Relaxed point defects in TaZn2Au3O6 (C2/m)

Each is one defect in a periodic cell, named by the atoms that it adds and removes. Nearby atoms may have rearranged, and its site needn't be the most stable one. Unless it was free, the lattice is the bulk crystal's, which may come from another functional.

O in place of one Zn atom (Au18O37Ta6Zn11, charge -4), loosely relaxed in r2SCAN:
72
Lattice="7.1894 0 -6.2236 -5.3905 9.3102 0.0004 8.9822 0 6.2223" pbc="T T T"
O 3.513 6.142 -5.236
O 6.3 1.375 -5.113
O 5.672 4.544 -4.978
Au 3.575 6.158 -3.152
Au 6.334 7.654 -3.166
Au 0.864 7.794 -3.245
Au 3.612 9.238 -3.153
Au 3.619 0.007 -3.12
Au 6.266 1.53 -3.081
Au 9.067 2.941 -3.121
Au 3.451 3.119 -3.11
Au 0.905 4.726 -3.124
Au 6.111 4.565 -3.02
O 0.866 1.356 -1.186
O 0.873 7.955 -1.203
O 14.455 0.013 -1.078
O 11.654 1.47 -1.075
O 3.466 3.195 -1.062
O 8.86 3.153 -1.087
O 11.576 4.656 -1.059
O 1.094 4.883 -1.127
O 3.625 6.068 -1.097
O 8.842 6.094 -1.126
O 6.258 7.828 -1.113
O 3.698 9.272 -1.074
O 6.185 1.478 -1.037
O 6.34 4.621 -1.02
O -1.865 6.063 -1.048
O -1.72 9.247 -1.029
Zn 2.692 7.691 -0.408
Zn 2.714 1.528 -0.199
Zn 10.689 3.066 -0.055
Ta 13.369 4.552 -0.07
Ta 0.012 0.13 -0.025
Zn 8.021 1.542 -0.036
Zn 13.528 1.594 0.028
Zn 5.25 3.073 -0.045
Ta 8.046 4.66 -0.042
Zn 10.724 6.229 -0.021
Zn -2.753 7.69 -0.039
Zn 8.069 7.778 -0.027
Ta 0.034 9.197 0.047
Ta 5.433 9.276 -0.04
Zn 5.272 6.14 0.062
Zn -0.174 5.854 0.162
Ta 2.444 4.664 0.283
O 9.852 1.456 0.949
O 9.854 7.796 0.934
O 12.538 0.096 1.016
O 4.617 1.362 1.048
O 12.413 3.13 1.023
O 7.213 3.153 1.01
O 4.438 4.576 1.046
O 9.693 4.638 1.048
O 7.205 6.143 1.019
O -0.793 7.644 0.981
O -3.711 9.224 1.026
O 1.717 9.306 1.021
O 2.277 2.866 1.125
O 2.591 6.525 1.106
O 4.899 7.898 1.146
O 0.923 4.857 1.399
Au 9.857 1.537 3.004
Au 7.128 3.087 3.047
Au 7.21 0.023 3.086
Au 4.517 1.458 3.094
Au 4.454 4.61 3.097
Au 7.194 6.156 3.099
Au 2.03 6.41 3.087
Au 4.625 7.79 3.158
O 6.924 3.149 5.069
O 4.41 7.813 5.183

O in place of one Ta atom (Au18O37Ta5Zn12, charge -3, atomic moments summing to 1.9 μB), loosely relaxed in r2SCAN:
72
Lattice="7.1894 0 -6.2236 -5.3905 9.3102 0.0004 8.9822 0 6.2223" pbc="T T T"
O 1.828 8.818 -5.285
O 3.65 6.117 -5.168
O 6.155 1.619 -4.963
Au 9.325 0.014 -3.193
Au 6.298 4.606 -3.179
Au 3.551 3.102 -3.136
Au 8.963 3.071 -3.118
Au 3.589 6.217 -3.112
Au 6.338 7.629 -3.074
Au 6.229 1.515 -2.985
Au 0.83 7.774 -2.969
O 0.89 1.735 -1.157
O 1.055 4.775 -1.153
O 3.803 0.01 -1.137
O 3.539 3.142 -1.068
O 8.896 3.171 -1.058
O 6.394 4.639 -1.096
O 11.798 4.581 -1.116
O -1.888 6.112 -1.079
O 8.907 6.123 -1.095
O 3.544 6.152 -1.063
O 3.631 9.297 -1.126
O 8.738 9.296 -1.118
O 11.528 1.51 -1.038
O 6.14 7.794 -1.042
O 0.773 7.876 -0.952
O 6.213 1.428 -0.948
Zn 2.482 1.469 -0.196
Zn 10.767 6.206 -0.22
Zn 5.372 3.116 -0.138
Zn -0.029 6.157 -0.113
Zn -2.982 7.826 -0.071
Zn 8.125 7.791 -0.138
Ta 10.727 0.018 -0.045
Zn 13.622 1.43 0.046
Zn 7.991 1.479 -0.02
Zn 10.752 3.097 0.024
Ta 2.634 4.619 -0.037
Ta 8.051 4.641 -0.011
Ta 13.463 4.641 -0.008
Zn 5.333 6.243 0.032
Zn 2.593 7.782 -0.039
Zn -0.073 2.827 0.086
Ta -0.264 9.303 0.282
O 9.839 4.734 0.947
O 9.806 1.462 1.015
O 12.563 3.182 1.031
O -0.957 4.592 0.979
O 4.431 4.68 0.966
O 1.898 6.08 1.049
O 7.257 6.215 0.986
O 4.424 7.885 1.021
O 2.8 0.03 1.088
O 4.812 1.701 1.148
O 1.847 3.189 1.05
O 7.326 3.262 1.113
O -0.648 7.594 1.131
O 1.649 9.286 1.065
O 6.959 9.305 1.065
O 9.895 7.797 1.201
Au 4.505 4.654 3.036
Au 9.908 4.732 3.015
Au 9.821 1.59 3.086
Au 1.823 6.177 3.084
Au 7.161 6.228 3.071
Au 4.466 7.74 3.071
Au 1.688 9.294 3.129
Au 7.186 9.308 3.075
Au 4.571 1.665 3.164
Au 7.218 3.121 3.153
O 4.486 7.587 5.043
O 7.105 3.155 5.188

O in place of one Ta atom (Au18O37Ta5Zn12, charge -5), loosely relaxed in r2SCAN:
72
Lattice="7.1894 0 -6.2236 -5.3905 9.3102 0.0004 8.9822 0 6.2223" pbc="T T T"
Ta 4.493 4.615 -6.125
O 7.275 0.614 -5.206
O 6.286 1.72 -5.08
O 3.661 6.065 -5.11
Au 3.581 3.116 -3.155
Au 8.909 3.076 -3.089
Au 6.325 4.629 -3.123
Au 0.816 7.647 -3.102
Au 6.399 7.636 -3.094
Au 3.911 9.191 -3.107
Au 6.146 1.618 -3.023
Au 3.588 6.191 -3.049
O 0.968 1.85 -1.258
O 14.228 0.212 -1.247
O 8.92 5.975 -1.159
O 11.534 1.476 -1.068
O 8.825 3.167 -1.054
O 3.609 3.362 -1.131
O 6.377 4.678 -1.052
O 6.05 7.808 -1.106
O 0.797 7.921 -1.064
O -1.648 9.187 -1.135
O 3.63 9.309 -1.07
O 6.109 1.418 -1.012
O 11.755 4.606 -1.003
O 0.992 4.722 -1.046
O -1.888 6.134 -1.007
O 3.515 6.163 -0.994
Zn -0.09 3.103 -0.277
Zn 0.054 6.24 -0.166
Zn -2.876 7.724 -0.178
Zn 7.984 1.53 -0.102
Zn 13.435 1.49 -0.092
Zn 10.654 3.004 -0.104
Zn 5.427 3.119 -0.099
Zn 2.592 7.8 -0.118
Zn 9.988 8.596 -0.141
Zn 10.806 6.089 0.034
Zn 5.345 6.205 -0.049
Ta 5.41 9.208 0.029
Ta 2.706 4.548 0.065
Ta 8.098 4.829 0.095
Zn 1.902 1.226 0.228
Ta -0.285 9.306 0.205
O 1.646 9.305 0.947
O 9.809 1.416 0.96
O 12.629 3.084 1.004
O 7.229 3.18 0.97
O 9.791 4.46 1.042
O -0.98 4.582 1.026
O 1.886 6.123 1.006
O 12.395 0.123 1.068
O 4.69 1.659 1.087
O 1.838 3.117 1.068
O 4.37 4.654 1.094
O 7.012 6.025 1.108
O -0.569 7.612 1.105
O 4.496 7.846 1.1
O 9.697 7.232 1.159
O -2.67 9.129 1.153
Au 7.097 0.088 2.987
Au 9.888 1.582 2.996
Au 7.155 3.151 3.017
Au 1.83 6.149 3.048
Au 4.493 1.622 3.117
Au 9.891 4.607 3.105
Au 7.093 6.189 3.144
Au 7.195 9.289 3.075
Au 4.469 4.654 3.156
Au 4.406 7.768 3.157
O 7.063 3.268 5.08
O 4.359 7.68 5.198

O in place of one Ta atom (Au18O37Ta5Zn12, charge -7), loosely relaxed in r2SCAN:
72
Lattice="7.1894 0 -6.2236 -5.3905 9.3102 0.0004 8.9822 0 6.2223" pbc="T T T"
O 6.239 1.468 -5.186
O 3.66 5.962 -5.071
Au 6.315 1.519 -3.164
Au 6.188 7.694 -3.152
Au 3.743 3.105 -3.126
Au 6.345 4.627 -3.111
Au 0.833 4.781 -3.09
Au 0.868 7.781 -3.122
Au 3.581 9.281 -3.081
Au 9.013 3.152 -2.962
Au 3.574 6.126 -3.017
O 6.23 1.476 -1.073
O 1.66 2.934 -1.092
O 3.986 3.442 -1.124
O 6.478 4.712 -1.072
O 0.951 5.2 -1.11
O 8.99 5.977 -1.12
O 5.967 7.704 -1.118
O 0.812 7.991 -1.078
O 8.571 9.253 -1.073
O 3.618 0.051 -1.013
O 11.467 1.43 -1.025
O 11.768 4.491 -0.998
O -1.925 6.126 -0.983
O 3.513 6.127 -0.975
O 3.569 9.258 -0.996
O 8.894 3.142 -0.942
Zn -0.097 2.57 -0.34
Zn 2.201 1.28 -0.213
Ta 2.53 4.42 -0.157
Zn 10.281 8.874 -0.13
Ta 5.338 0.072 -0.007
Zn 8.065 1.514 0.001
Ta 13.502 4.577 0.009
Ta 8.09 4.802 0.032
Zn 2.615 7.68 0.011
Ta 5.406 9.163 -0.028
Zn 10.728 2.999 0.09
Zn 5.413 3.148 0.146
Zn 5.288 6.128 0.056
Zn 10.767 6.121 0.094
Zn -0.062 6.237 0.149
Zn -2.9 7.738 0.093
Zn 13.447 1.324 0.164
O 9.83 1.4 1.027
O 12.624 3.03 1.023
O 7.208 3.123 1.006
O 1.801 6.11 1.035
O -0.906 7.811 1.01
O 4.622 1.495 1.11
O 9.781 4.525 1.099
O -1.037 4.599 1.075
O 4.337 4.647 1.07
O 7.087 5.991 1.148
O 9.885 7.508 1.142
O 4.461 7.809 1.107
O 1.618 9.243 1.088
O -3.558 9.261 1.131
O 6.866 9.301 1.183
O 1.952 3.294 1.286
Au 9.639 1.203 3.046
Au 7.186 3.09 3.047
Au 4.413 1.536 3.149
Au 4.461 4.581 3.133
Au 1.816 6.169 3.066
Au 12.475 0.001 3.18
Au 7.119 6.178 3.181
Au 4.458 7.591 3.174
Au 1.541 9.258 3.17
O 9.46 0.83 5.016
O 7.181 3.219 5.095
O 4.475 7.453 5.194

O in place of one Ta atom (Au18O37Ta5Zn12, charge -4, atomic moments summing to 0.9 μB), loosely relaxed in r2SCAN:
72
Lattice="7.1894 0 -6.2236 -5.3905 9.3102 0.0004 8.9822 0 6.2223" pbc="T T T"
O 1.752 8.834 -5.429
O 3.663 6.095 -5.163
O 6.154 1.646 -4.952
Au 9.294 0.01 -3.184
Au 6.303 4.603 -3.184
Au 3.557 3.101 -3.145
Au 8.966 3.076 -3.121
Au 3.6 6.2 -3.106
Au 6.325 7.614 -3.073
Au 6.247 1.546 -2.971
Au 0.879 7.798 -2.976
O 0.904 1.743 -1.155
O 1.053 4.771 -1.152
O 3.826 0.015 -1.128
O 14.033 0.01 -1.126
O 3.544 3.147 -1.074
O 8.892 3.18 -1.061
O 6.39 4.642 -1.096
O 11.798 4.577 -1.111
O -1.866 6.106 -1.079
O 3.547 6.146 -1.05
O 8.908 6.135 -1.088
O 3.614 9.296 -1.114
O 11.476 1.526 -1.046
O 6.11 7.776 -1.036
O 0.797 7.882 -0.954
O 6.224 1.44 -0.936
Zn 2.487 1.454 -0.188
Zn 10.769 6.208 -0.199
Ta 10.739 0.013 -0.065
Zn 5.374 3.116 -0.137
Zn -0.012 6.165 -0.123
Zn 8.152 7.804 -0.103
Zn 8.003 1.478 -0.018
Zn 10.745 3.096 0.036
Ta 2.637 4.613 -0.047
Ta 8.045 4.646 -0.022
Zn -2.959 7.814 -0.048
Zn 2.606 7.781 -0.03
Zn 13.621 1.441 0.078
Zn -0.071 2.824 0.086
Zn 5.325 6.249 0.071
Ta -0.252 9.3 0.291
O 9.837 4.732 0.944
O 9.807 1.461 1.016
O 1.858 3.185 1.046
O 12.567 3.167 1.019
O -0.953 4.587 0.971
O 4.434 4.67 0.971
O 7.249 6.208 0.988
O 4.419 7.894 1.029
O 2.787 0.024 1.1
O 4.802 1.701 1.139
O 7.327 3.266 1.107
O 1.901 6.069 1.05
O -0.656 7.588 1.12
O 1.653 9.281 1.061
O 6.949 9.305 1.065
O 9.878 7.775 1.184
Au 4.509 4.658 3.043
Au 9.907 4.724 3.012
Au 9.828 1.58 3.084
Au 7.222 3.121 3.148
Au 1.823 6.181 3.087
Au 7.179 6.229 3.072
Au 4.467 7.752 3.077
Au 1.658 9.306 3.122
Au 7.197 9.308 3.08
Au 4.546 1.676 3.158
O 4.533 7.543 5.051
O 7.109 3.154 5.181
Ta 6.283 4.639 6.202

O in place of one Au atom (Au17O37Ta6Zn12, charge -1), loosely relaxed in r2SCAN:
72
Lattice="7.1894 0 -6.2236 -5.3905 9.3102 0.0004 8.9822 0 6.2223" pbc="T T T"
O 6.388 1.38 -5.191
O 3.663 6.106 -5.163
O 6.434 1.354 -3.727
Au 6.276 7.785 -3.153
Au 0.9 7.87 -3.153
Au 8.874 0.057 -3.15
Au 3.607 3.112 -3.116
Au 8.956 3.106 -3.117
Au 6.264 4.637 -3.112
Au 0.877 4.694 -3.112
Au 3.6 6.224 -3.099
O 3.655 0.019 -1.072
O 9.045 0.008 -1.077
O 14.415 0.032 -1.065
O 0.84 1.547 -1.067
O 11.638 1.516 -1.054
O 3.538 3.165 -1.055
O -1.829 6.13 -1.059
O 0.866 7.825 -1.073
O 6.247 7.81 -1.07
O 6.276 1.538 -0.973
O 8.952 3.168 -1.046
O 11.756 4.647 -1.045
O 0.963 4.692 -1.046
O 6.35 4.668 -1.049
O 3.547 6.172 -1.03
O 8.952 6.162 -1.033
Ta 5.422 0.069 -0.195
Ta 10.761 0.002 -0.141
Ta 8.074 4.646 -0.095
Ta 2.69 4.656 -0.08
Zn 2.686 1.548 0.096
Zn 8.061 1.548 0.059
Zn 13.463 1.548 0.106
Zn 0 3.116 0.078
Zn 5.385 3.084 0.052
Zn 10.776 3.107 0.084
Zn 0.001 6.242 0.078
Zn 5.393 6.21 0.065
Zn 10.781 6.199 0.094
Zn -2.661 7.774 0.109
Zn 2.68 7.763 0.085
Zn 8.083 7.77 0.088
O 1.646 0.003 0.996
O 12.445 0.009 1.026
O 4.504 1.447 1.045
O 9.913 1.456 1.02
O 1.83 3.204 1.042
O 4.386 4.638 1.038
O 9.771 4.667 1.048
O 7.241 6.136 1.034
O -0.843 7.852 1.016
O 4.551 7.86 1.03
O 9.949 7.88 0.995
O 1.682 9.27 1.048
O 7.257 3.241 1.076
O 12.63 3.187 1.05
O -1.008 4.645 1.055
O 1.851 6.105 1.059
Au 12.568 0.035 3.087
Au 4.472 1.529 3.097
Au 9.878 1.556 3.084
Au 7.189 3.12 3.135
Au 4.47 4.638 3.107
Au 1.8 6.192 3.122
Au 7.206 6.213 3.097
Au 4.509 7.759 3.092
Au 1.755 9.302 3.095
O 7.156 3.132 5.211
O 4.504 7.742 5.166
Ta 3.611 9.277 6.024
Ta 6.291 4.666 6.147

O in place of one Au atom (Au17O37Ta6Zn12, charge -3), loosely relaxed in r2SCAN:
72
Lattice="7.1894 0 -6.2236 -5.3905 9.3102 0.0004 8.9822 0 6.2223" pbc="T T T"
Ta 4.556 4.708 -6.066
Ta 7.182 0.098 -5.998
O 6.265 1.693 -5.629
O 3.618 6.212 -5.135
Au 7.01 1.101 -3.227
O 5.296 2.222 -3.238
Au 3.21 3.254 -3.202
Au 3.659 0.033 -3.086
Au 8.989 3.197 -3.088
Au 0.84 4.768 -3.092
Au 3.618 6.198 -3.088
Au 6.333 7.743 -3.067
Au 3.845 9.179 -3.098
Au 0.837 7.737 -3.037
Zn 5.549 3.166 -1.651
O 3.506 3.287 -1.085
O 6.414 4.734 -1.06
O 3.794 0.056 -1.03
O 1.011 1.464 -1.009
O 11.624 1.49 -0.986
O 8.943 3.212 -1.036
O 0.989 4.737 -1.013
O 11.747 4.779 -1.034
O 8.946 6.131 -1.045
O -1.903 6.219 -1.025
O 3.56 6.165 -1.037
O 0.828 7.87 -0.971
O 6.237 7.86 -1.017
O 9.103 9.217 -1.018
O 3.771 9.28 -1.032
O 6.319 1.531 -0.768
Zn 13.434 1.613 -0.089
Zn 0.015 3.223 -0.146
Zn 10.75 3.234 -0.091
Zn -2.667 7.814 -0.058
Zn 8.109 7.751 -0.056
Zn 2.766 1.613 -0.038
Ta 8 4.657 0.041
Zn 5.407 6.196 -0.049
Zn 10.78 6.27 -0.039
Zn 2.67 7.765 -0.032
Ta 5.414 0.133 0.133
Zn 8.111 1.569 0.073
Ta 2.778 4.662 0.121
Zn -0.005 6.25 0.069
Ta 10.795 0.001 0.155
O 12.481 3.242 0.966
O -0.981 4.695 1.035
O 12.519 0.011 1.071
O 9.898 1.494 1.081
O 1.88 3.204 1.077
O 7.444 3.21 1.144
O 4.371 4.822 1.135
O 9.781 4.778 1.061
O 1.83 6.166 1.071
O 7.236 6.2 1.064
O -0.827 7.817 1.12
O 4.543 7.829 1.101
O 9.899 7.857 1.1
O -3.578 9.268 1.075
O 1.775 9.253 1.13
O 4.388 1.378 1.184
Au 7.156 3.176 3.12
Au 1.754 6.184 3.132
Au 7.16 6.259 3.139
Au 9.885 1.501 3.169
Au 4.479 1.567 3.196
Au 4.493 4.767 3.17
Au 4.49 7.815 3.19
Au 1.847 9.25 3.176
O 6.979 3.344 5.105
O 4.429 7.949 5.246

O in place of one Au atom (Au17O37Ta6Zn12, charge -2, atomic moments summing to 0.9 μB), loosely relaxed in r2SCAN:
72
Lattice="7.1894 0 -6.2236 -5.3905 9.3102 0.0004 8.9822 0 6.2223" pbc="T T T"
Ta 7.211 0.032 -6.105
Ta 4.569 4.702 -6.067
O 6.334 1.601 -5.45
O 3.63 6.212 -5.147
Au 6.908 1.21 -3.213
O 5.162 2.389 -3.183
Au 3.205 3.279 -3.193
Au 3.646 0.008 -3.093
Au 8.984 3.199 -3.088
Au 0.854 4.748 -3.081
Au 3.62 6.224 -3.095
Au 6.31 7.759 -3.088
Au 3.784 9.227 -3.101
Au 0.863 7.775 -3.045
Zn 5.52 3.193 -1.523
O 3.472 3.288 -1.087
O 3.768 0.05 -1.038
O 0.969 1.476 -1.034
O 11.643 1.491 -0.998
O 8.938 3.225 -1.04
O 0.983 4.722 -1.014
O 11.78 4.747 -1.046
O 6.427 4.759 -1.027
O 8.967 6.147 -1.024
O -1.889 6.182 -1.036
O 3.542 6.158 -1.043
O 0.828 7.866 -0.992
O 6.243 7.868 -1.038
O 3.757 9.307 -1.041
O 9.107 9.263 -1.035
O 6.334 1.503 -0.829
Zn 0.017 3.191 -0.078
Zn 10.762 3.213 -0.117
Zn -2.652 7.8 -0.059
Zn 8.112 7.761 -0.066
Zn 2.744 1.617 -0.045
Zn 13.472 1.602 -0.025
Zn 5.408 6.207 -0.046
Zn 10.793 6.231 -0.038
Zn 2.672 7.775 -0.047
Ta 10.806 0.012 0.115
Ta 5.4 0.123 0.126
Zn 8.109 1.575 0.074
Ta 2.761 4.685 0.133
Ta 8.011 4.66 0.072
Zn -0.001 6.241 0.057
O 12.468 3.252 0.984
O -0.977 4.683 1.043
O 12.532 0.018 1.062
O 9.905 1.489 1.069
O 1.863 3.196 1.08
O 4.365 4.812 1.129
O 9.8 4.764 1.077
O 1.82 6.172 1.083
O 7.26 6.22 1.073
O -0.835 7.816 1.094
O 4.555 7.822 1.059
O 9.941 7.868 1.105
O -3.612 9.274 1.068
O 1.758 9.253 1.111
O 4.397 1.39 1.159
O 7.441 3.209 1.165
Au 9.878 1.5 3.145
Au 1.768 6.194 3.149
Au 7.185 6.24 3.136
Au 4.501 7.791 3.13
Au 4.488 1.568 3.18
Au 7.172 3.141 3.158
Au 4.512 4.741 3.159
Au 1.836 9.255 3.154
O 7.033 3.251 5.17
O 4.446 7.91 5.183

Zn in place of one O atom (Au18O35Ta6Zn13, charge +2), loosely relaxed in r2SCAN:
72
Lattice="7.1894 0 -6.2236 -5.3905 9.3102 0.0004 8.9822 0 6.2223" pbc="T T T"
O 3.656 6.12 -5.166
O 6.373 1.457 -5.111
Au 3.696 3.235 -3.153
Au 0.932 4.624 -3.12
Au 6.283 4.694 -3.07
Au 3.611 6.201 -3.107
Au 0.917 7.702 -3.091
Au 6.288 7.791 -3.107
Au 6.263 1.562 -3.025
Au 8.899 3.242 -3.049
Au 3.498 9.195 -3.017
Zn 2.685 1.54 -1.447
O 0.779 1.48 -1.072
O 11.662 1.48 -1.097
O 11.793 4.665 -1.064
O 6.258 7.801 -1.061
O 3.622 3.195 -1.038
O 8.937 3.157 -1.018
O 1.018 4.616 -1.049
O 6.388 4.676 -1.011
O -1.785 6.146 -1.023
O 3.555 6.142 -1.044
O 8.971 6.16 -1.03
O 0.911 7.771 -1.011
O -1.633 9.277 -1.017
O 3.654 9.286 -0.995
O 9.09 9.304 -1.042
O 6.146 1.513 -0.91
Ta 10.856 0.07 -0.141
Zn 13.473 1.563 -0.014
Zn 10.801 3.095 -0.014
Ta 2.708 4.695 -0.034
Ta 8.099 4.679 -0.01
Zn 10.805 6.198 0.014
Zn 8.077 7.747 0.015
Ta 0.106 9.187 -0.028
Ta 10.743 9.29 0.039
Zn 8.111 1.555 0.052
Zn 0.001 3.092 0.063
Zn 0.013 6.147 0.097
Zn 5.424 6.223 0.076
Zn -2.693 7.761 0.052
Zn 5.399 3.089 0.189
Zn 2.841 7.735 0.167
O 9.949 1.455 1.023
O 12.643 3.185 1.025
O 9.822 4.644 1.044
O 7.132 9.297 1.022
O 1.807 3.228 1.091
O 7.301 3.191 1.089
O -0.998 4.647 1.091
O 4.393 4.647 1.066
O 1.87 6.119 1.081
O 7.279 6.114 1.095
O -0.854 7.82 1.061
O 4.643 7.83 1.078
O 9.939 7.812 1.072
O 1.775 9.236 1.068
O -3.706 9.278 1.115
Zn 2.786 1.561 1.503
Au 5.024 1.491 2.347
Au 9.745 1.518 3.043
Au 7.233 3.145 3.144
Au 4.5 4.643 3.117
Au 1.833 6.215 3.141
Au 7.235 6.177 3.144
Au 4.564 7.785 3.128
Au 1.835 9.249 3.129
Au 7.3 9.182 3.057
O 7.182 3.164 5.196
O 4.492 7.869 5.202
Ta 6.3 4.67 6.182

Zn in place of one O atom (Au18O35Ta6Zn13, charge -2), loosely relaxed in r2SCAN:
72
Lattice="7.1894 0 -6.2236 -5.3905 9.3102 0.0004 8.9822 0 6.2223" pbc="T T T"
O 6.306 1.386 -5.314
O 3.702 6.066 -5.196
O 3.391 9.066 -5.183
Zn 7.331 2.899 -4.656
Au 3.64 3.149 -3.274
Au 0.921 4.814 -3.209
Au 0.824 7.813 -3.22
Au 6.273 7.83 -3.228
Au 6.246 4.768 -3.101
Au 3.642 6.196 -3.145
Au 9.508 2.426 -3.012
Au 3.365 9.051 -3.035
Au 6.869 1.915 -2.447
O 3.446 3.323 -1.3
O 1.002 1.281 -1.166
O 1.031 4.972 -1.214
O 0.831 7.86 -1.152
O 6.232 7.876 -1.172
O -1.783 9.135 -1.234
O 9.079 9.244 -1.187
O 6.411 4.818 -1.085
O -1.825 6.102 -1.116
O 8.959 6.153 -1.149
O 3.607 6.251 -1.088
O 11.79 4.678 -1.038
O 11.672 1.472 -0.94
O 8.991 3.232 -0.917
O 3.638 9.288 -0.939
O 5.592 1.795 -0.661
Zn 2.812 1.64 -0.519
Ta 2.614 4.654 -0.176
Ta -0.094 9.306 -0.218
Zn 13.544 1.507 -0.057
Ta 8.079 4.704 -0.143
Zn -2.763 7.663 -0.097
Zn 8.108 7.744 -0.089
Ta 5.424 9.302 -0.085
Zn -0.007 6.176 -0.009
Zn 5.352 6.2 0.002
Zn 10.832 6.212 0.031
Zn 2.684 7.761 0.026
Zn 8.136 1.589 0.115
Zn 10.806 3.138 0.061
O 1.828 3.238 0.765
O 6.98 0.077 0.934
Zn 5.312 2.995 0.883
O 12.694 3.123 0.95
O -0.853 7.772 0.943
O 9.878 7.806 0.95
O 9.946 1.488 1.035
O 4.33 4.693 0.987
O 9.816 4.743 1.005
O 1.832 6.189 0.989
O 7.223 6.15 1.012
O 7.141 9.24 0.962
O 7.32 3.223 1.055
O -0.987 4.634 1.055
O 4.602 7.832 1.058
Zn 3.441 0.806 1.662
Au 7.133 -0.001 2.995
Au 1.784 6.188 3.029
Au 7.18 6.189 3.049
Au 7.216 9.219 2.969
Au 9.941 1.463 3.051
Au 5.011 2.014 3.149
Au 7.452 3.174 3.103
Au 4.374 4.772 3.113
Au 4.483 7.729 3.086
O 7.147 3.16 5.092
O 4.41 7.722 5.112
Ta 8.993 0.038 6.143
Ta 6.379 4.581 6.102

Zn in place of one O atom (Au18O35Ta6Zn13, charge -4), loosely relaxed in r2SCAN:
72
Lattice="7.1894 0 -6.2236 -5.3905 9.3102 0.0004 8.9822 0 6.2223" pbc="T T T"
Ta 7.249 0.055 -6.07
O 6.211 1.653 -5.246
O 3.57 6.124 -5.146
Zn 4.649 7.946 -4.494
Au 8.632 0.432 -3.69
Au 6.221 1.627 -3.163
Au 3.631 3.126 -3.092
Au 8.935 3.208 -3.083
Au 6.232 4.343 -3.142
Au 1.03 7.796 -3.12
Au 11.349 0.37 -2.994
Au 3.616 6.031 -3.042
Au 6.346 6.953 -2.969
O 3.821 0.225 -1.295
O 6.336 1.552 -1.105
O 1.034 4.658 -1.106
O 11.669 4.677 -1.072
O -2.267 6.398 -1.141
O 0.988 7.856 -1.092
O 9.006 0.044 -0.978
O 14.523 0.081 -0.954
O 0.869 1.492 -0.985
O 11.649 1.671 -0.984
O 3.543 3.144 -0.991
O 8.929 3.234 -1.03
O 3.553 6.134 -0.983
O 8.919 6.139 -1.038
O 6.315 7.715 -0.708
Zn -2.913 8.202 -0.714
O 6.297 4.718 -0.642
Ta 10.806 0.051 -0.313
Ta 5.424 0.103 -0.064
Zn 13.438 1.643 -0.052
Zn -0.055 3.172 -0.064
Ta 2.708 4.636 -0.053
Ta 8.063 4.703 0.009
Zn 10.769 6.207 -0.043
Zn 0.12 6.329 0.014
Zn 2.724 7.821 0.03
Zn 8.167 1.55 0.071
Zn 5.402 3.082 0.09
Zn 10.785 3.121 0.099
Zn 8.132 7.846 0.087
Zn 5.356 6.24 0.245
Zn 2.631 1.478 0.281
O -0.959 4.841 0.604
O -0.876 7.902 0.651
O 12.486 0.104 0.96
O 4.519 1.464 0.986
O 12.662 3.333 1.047
O 1.89 6.156 1.029
O 9.978 7.797 1.042
O 4.491 7.872 1.023
O 7.019 0.046 1.096
O 9.988 1.468 1.065
O 7.317 3.086 1.08
O 1.779 3.249 1.063
O 4.33 4.619 1.129
O 9.826 4.626 1.067
O 7.526 6.168 1.201
Au 12.613 0.145 2.933
Au 4.278 7.862 3.017
Au 9.92 1.532 3.132
Au 7.156 3.091 3.083
Au 4.415 4.626 3.144
Au 9.906 4.649 3.085
Au 1.796 6.176 3.103
Au 7.175 6.285 3.148
Au 7.096 0.029 3.196
O 4.163 7.856 5.045
O 7.041 3.217 5.084
Ta 6.266 4.782 6.137

Zn in place of one O atom (Au18O35Ta6Zn13, charge -1, atomic moments summing to 0.7 μB), loosely relaxed in r2SCAN:
72
Lattice="7.1894 0 -6.2236 -5.3905 9.3102 0.0004 8.9822 0 6.2223" pbc="T T T"
O 6.3 1.39 -5.296
O 3.706 6.089 -5.211
Zn 7.37 2.889 -4.669
Au 3.673 3.164 -3.28
Au 0.924 4.799 -3.201
Au 3.646 6.21 -3.161
Au 0.772 7.8 -3.232
Au 6.268 7.803 -3.176
Au 6.266 4.75 -3.079
Au 9.448 2.403 -3.005
Au 3.223 9.026 -2.982
Au 6.819 1.918 -2.443
O 3.507 3.339 -1.298
O 0.862 1.293 -1.238
O 1.032 4.967 -1.202
O 8.951 6.163 -1.154
O 0.791 7.886 -1.17
O 9.046 9.244 -1.154
O 11.81 4.68 -1.055
O 6.407 4.787 -1.054
O -1.807 6.122 -1.1
O 3.614 6.219 -1.102
O 6.25 7.857 -1.132
O -1.799 9.253 -1.096
O 11.707 1.448 -1.023
O 9.031 3.261 -0.945
O 3.659 9.296 -0.872
Zn 2.683 1.681 -0.669
O 5.592 1.741 -0.617
Ta 2.618 4.656 -0.181
Zn -2.784 7.668 -0.158
Ta 10.863 0.019 -0.075
Zn 13.547 1.524 -0.073
Ta 8.109 4.712 -0.141
Ta -0.012 9.254 -0.106
Zn 10.831 3.157 0.026
Zn -0.016 6.168 0.009
Zn 5.369 6.204 0.002
Zn 10.834 6.204 0.007
Zn 8.099 7.742 -0.046
Zn 8.176 1.596 0.092
Zn 2.77 7.736 0.077
O 1.877 3.133 0.684
Zn 5.341 3.07 0.779
O 12.695 3.127 0.94
O 7.04 0.041 0.977
O 10.004 1.537 1.001
O 7.339 3.199 1.035
O 4.314 4.712 1.019
O 9.823 4.747 1.012
O 7.246 6.144 1.026
O 1.826 6.176 0.982
O -0.865 7.782 0.994
O 9.9 7.801 0.953
O -3.731 9.165 0.955
O 7.127 9.263 1.036
O -0.964 4.615 1.068
O 4.628 7.814 1.056
Zn 3.282 0.697 1.712
Au 9.91 1.493 2.998
Au 4.965 1.926 2.992
Au 1.791 6.18 3.026
Au 1.755 9.293 3.035
Au 7.399 3.169 3.076
Au 4.399 4.742 3.119
Au 7.196 6.201 3.061
Au 4.495 7.73 3.078
Au 7.208 9.285 3.067
O 7.128 3.188 5.062
O 4.385 7.732 5.103
Ta 8.967 0.043 6.146
Ta 6.398 4.585 6.122
